Relaxed structures: In0.875Al0.125As/In0.3125Al0.3125Ga0.375Sb on In0.875Al0.125As(001)

Each layer is strained to the substrate's lattice, and an alloy is one quasirandom cell.

Bulk In0.3125Al0.3125Ga0.375Sb, strained in its (001) plane (5 Al, 6 Ga, 5 In and 16 Sb atoms), relaxed in r2SCAN+rVV10:
32
Lattice="8.5334 0 0 0 8.5334 0 0 0 12.9381" pbc="T T T"
Al 0.044 4.278 0.81
Al 4.231 4.281 0.813
Al 0.034 8.523 0.806
Ga 4.221 8.528 0.809
Sb 6.385 0.075 2.292
Sb 6.392 4.186 2.32
Sb 2.151 4.282 2.449
Sb 2.139 8.52 2.417
Ga 2.157 2.115 3.981
Al 6.371 2.114 3.967
Ga 2.163 6.419 3.987
In 6.372 6.413 3.979
Sb 0.002 2.13 5.484
Sb 4.256 2.045 5.588
Sb 0.101 6.398 5.557
Sb 4.167 6.481 5.658
In 0.034 0.014 7.274
Ga 4.211 0.007 7.279
In 0.052 4.249 7.278
In 4.226 4.249 7.283
Sb 6.304 8.458 8.867
Sb 2.208 0.015 8.998
Sb 6.407 4.352 8.97
Sb 2.141 4.25 9.098
Ga 2.156 2.106 10.587
In 6.39 2.108 10.574
Ga 2.154 6.424 10.58
Al 6.385 6.433 10.566
Sb 0.009 6.415 12.136
Sb 0.103 2.122 12.205
Sb 4.174 2.128 12.232
Sb 4.261 6.414 12.167

A superlattice of the two layers (12 Al, 24 As, 9 Ga, 27 In and 24 Sb atoms), relaxed in r2SCAN:
96
Lattice="8.5334 0 0 0 8.5334 0 0 0 37.4951" pbc="T T T"
In 0.022 0.042 0.673
In 4.248 0.038 0.661
In 0.015 4.229 0.668
Al 4.24 4.231 0.705
As 2.221 4.225 2.15
As 6.304 4.251 2.094
As 2.136 0.04 2.229
As 6.4 0.016 2.174
In 6.384 2.151 3.707
In 2.145 6.383 3.685
In 6.384 6.383 3.668
In 2.148 2.151 3.791
As 4.272 6.399 5.229
As 8.524 6.389 5.208
As 4.3 2.133 5.304
As 8.5 2.141 5.281
In 4.295 4.295 6.799
In 8.503 4.293 6.796
In 4.293 8.504 6.802
In 8.502 8.504 6.802
As 2.133 4.269 8.283
As 2.141 8.531 8.309
As 6.398 4.373 8.384
As 6.385 8.425 8.408
In 2.158 2.149 9.828
In 6.379 2.146 9.824
In 2.155 6.385 9.831
Al 6.381 6.383 9.829
As 8.429 6.399 11.218
As -0.001 2.129 11.318
As 4.374 6.301 11.31
As 4.272 2.229 11.409
Al 4.292 4.291 12.791
In 8.508 4.293 12.798
In 4.294 8.505 12.805
In 8.506 8.501 12.802
As 2.237 4.302 14.192
As 6.295 4.274 14.26
As 2.131 8.501 14.299
As 6.403 8.527 14.37
In 2.153 2.162 15.749
In 6.381 2.164 15.847
In 2.154 6.371 15.835
In 6.38 6.371 15.866
As 0.038 2.166 17.345
As 4.23 2.136 17.374
As 0.013 6.368 17.401
As 4.255 6.396 17.432
Al 0.023 0.018 18.646
Ga 4.24 0.019 18.725
Al 0.026 4.247 18.738
Al 4.242 4.246 18.71
Sb 6.411 0.079 20.194
Sb 6.382 4.176 20.245
Sb 2.12 0.011 20.287
Sb 2.155 4.257 20.34
Ga 2.16 6.421 21.849
Ga 2.154 2.114 21.888
Al 6.374 2.108 21.88
In 6.377 6.414 21.882
Sb 0.003 2.13 23.4
Sb 4.255 2.042 23.496
Sb 0.113 6.398 23.453
Sb 4.157 6.483 23.546
In 0.037 0.009 25.183
Ga 4.207 0.003 25.181
In 0.058 4.253 25.191
In 4.223 4.253 25.192
Sb 6.301 8.456 26.773
Sb 2.211 0.015 26.911
Sb 6.407 4.354 26.887
Sb 2.141 4.25 27.024
Ga 2.158 2.099 28.517
In 6.391 2.102 28.493
Ga 2.154 6.432 28.503
Al 6.384 6.441 28.483
Sb 0.103 2.099 30.136
Sb 0.008 6.44 30.058
Sb 4.263 6.422 30.092
Sb 4.177 2.124 30.166
Al 0.043 4.284 31.63
Al 4.227 4.288 31.672
Al 0.039 8.52 31.72
Ga 4.222 8.525 31.692
Sb 6.41 4.196 33.145
Sb 6.373 0.072 33.2
Sb 2.127 4.296 33.284
Sb 2.159 8.508 33.335
Ga 2.16 2.155 34.84
Al 6.371 2.157 34.821
Ga 2.163 6.381 34.899
In 6.371 6.381 34.858
Sb 0 2.134 36.338
Sb 4.263 2.236 36.438
Sb 0.083 6.404 36.466
Sb 4.185 6.303 36.563
